Relaxed structures: Pnma SrCaSi(001) on Fddd RuAl2(101)

1 cell of SrCaSi(001) on 1 of RuAl2(101), with [010] along [10-1]; the film is strained by +1.3% and −1.3% in the plane and +0.1% along its normal. The learned potential PET-MAD placed the film on the substrate, for up to three pairs of terminations. DFT then relaxed up to 6 Å on each side of the interface, with the rest of the substrate held and the rest of the film rigid, and the same atoms of each slab alone.

The interface (44 Al, 10 Ca, 22 Ru, 10 Si and 10 Sr atoms), relaxed in r2SCAN+rVV10:
96
Lattice="4.9759 0 0 0 7.9625 0 0 0 57.6" pbc="T T F"
Al 3.57 3.375 6.762
Al 1.078 6.576 6.763
Al 3.672 0.454 6.888
Al 1.185 1.532 6.893
Ru 1.101 4.008 7.094
Ru 3.585 5.936 7.098
Al 4.96 2.662 8.947
Al 2.472 7.287 8.946
Ru 0.026 0.015 9.035
Ru 2.513 1.968 9.041
Al 2.559 4.578 9.007
Al 0.072 5.37 9.006
Al 1.446 0.626 11.053
Al 3.934 1.363 11.054
Al 1.402 3.335 11.052
Ru 3.897 3.982 11.095
Ru 1.408 5.967 11.097
Al 3.888 6.616 11.052
Ru 2.791 0 13.136
Ru 0.303 1.991 13.136
Al 2.791 2.621 13.136
Al 0.303 4.611 13.136
Al 2.791 5.342 13.136
Al 0.303 7.332 13.136
Al 4.169 0.63 15.207
Al 1.681 1.36 15.207
Al 4.169 3.351 15.207
Ru 1.681 3.981 15.207
Ru 4.169 5.972 15.207
Al 1.681 6.602 15.207
Ru 0.572 0 17.278
Ru 3.06 1.991 17.278
Al 0.572 2.621 17.278
Al 3.06 4.611 17.278
Al 0.572 5.342 17.278
Al 3.06 7.332 17.278
Al 1.95 0.63 19.349
Al 4.438 1.36 19.349
Al 1.95 3.351 19.349
Ru 4.438 3.981 19.349
Ru 1.95 5.972 19.349
Al 4.438 6.602 19.349
Ru 3.329 0 21.42
Ru 0.841 1.991 21.42
Al 3.329 2.621 21.42
Al 0.841 4.611 21.42
Al 3.329 5.342 21.42
Al 0.841 7.332 21.42
Al 4.693 0.616 23.515
Al 2.21 1.374 23.497
Al 4.728 3.326 23.497
Ru 2.226 3.987 23.465
Ru 4.72 5.984 23.465
Al 2.251 6.637 23.498
Al 3.545 4.596 25.493
Al 1.077 5.412 25.504
Ru 1.134 0.04 25.608
Ru 3.62 1.977 25.552
Al 1.205 2.663 25.592
Al 3.66 7.324 25.651
Ru 0.089 4.028 27.34
Ru 2.577 5.914 27.493
Al 4.91 1.537 27.604
Al 2.431 0.427 27.784
Al 2.623 3.367 27.785
Al 0.113 6.539 27.779
Sr 0.258 3.814 30.003
Si 2.822 1.692 30.081
Ca 2.747 6.52 30.316
Ca 0.292 0.757 31.731
Si 0.262 5.858 32.283
Sr 2.767 3.499 32.918
Sr 2.768 7.443 34.091
Si 0.277 1.768 34.79
Ca 0.278 4.824 35.053
Ca 2.766 2.442 36.418
Si 2.767 5.505 36.68
Sr 0.279 7.763 37.376
Sr 0.282 3.778 38.648
Si 2.77 1.521 39.345
Ca 2.768 6.427 39.604
Ca 0.28 0.845 40.976
Si 0.28 5.745 41.235
Sr 2.768 3.488 41.936
Sr 2.765 7.471 43.202
Si 0.277 1.768 43.901
Ca 0.278 4.824 44.163
Ca 2.766 2.442 45.529
Si 2.767 5.505 45.791
Sr 0.281 7.724 46.488
Sr 0.281 3.722 47.757
Si 2.766 1.568 48.554
Ca 2.768 6.497 48.689
Si 0.277 5.668 50.146
Ca 0.276 0.64 50.153
Sr 2.766 3.935 50.974

The strained slab of Pnma SrCaSi(001) alone (10 Ca, 10 Si and 10 Sr atoms), relaxed in r2SCAN+rVV10:
30
Lattice="4.9759 0 0 0 7.9625 0 0 0 34.56" pbc="T T F"
Sr 0.277 3.424 6.594
Si 2.764 1.695 7.416
Ca 2.757 6.715 7.425
Ca 0.276 0.863 8.878
Si 0.271 5.79 9.016
Sr 2.763 3.638 9.814
Sr 2.766 7.594 11.083
Si 0.275 1.849 11.783
Ca 0.276 4.905 12.045
Ca 2.764 2.524 13.411
Si 2.765 5.586 13.672
Sr 0.277 7.844 14.368
Sr 0.28 3.86 15.64
Si 2.768 1.602 16.337
Ca 2.766 6.508 16.596
Ca 0.278 0.927 17.968
Si 0.278 5.827 18.227
Sr 2.766 3.57 18.928
Sr 2.763 7.552 20.194
Si 0.275 1.849 20.893
Ca 0.276 4.905 21.155
Ca 2.764 2.524 22.521
Si 2.765 5.586 22.782
Sr 0.279 7.805 23.48
Sr 0.279 3.804 24.749
Si 2.764 1.65 25.546
Ca 2.766 6.579 25.681
Ca 0.274 0.721 27.145
Si 0.275 5.749 27.138
Sr 2.764 4.016 27.966
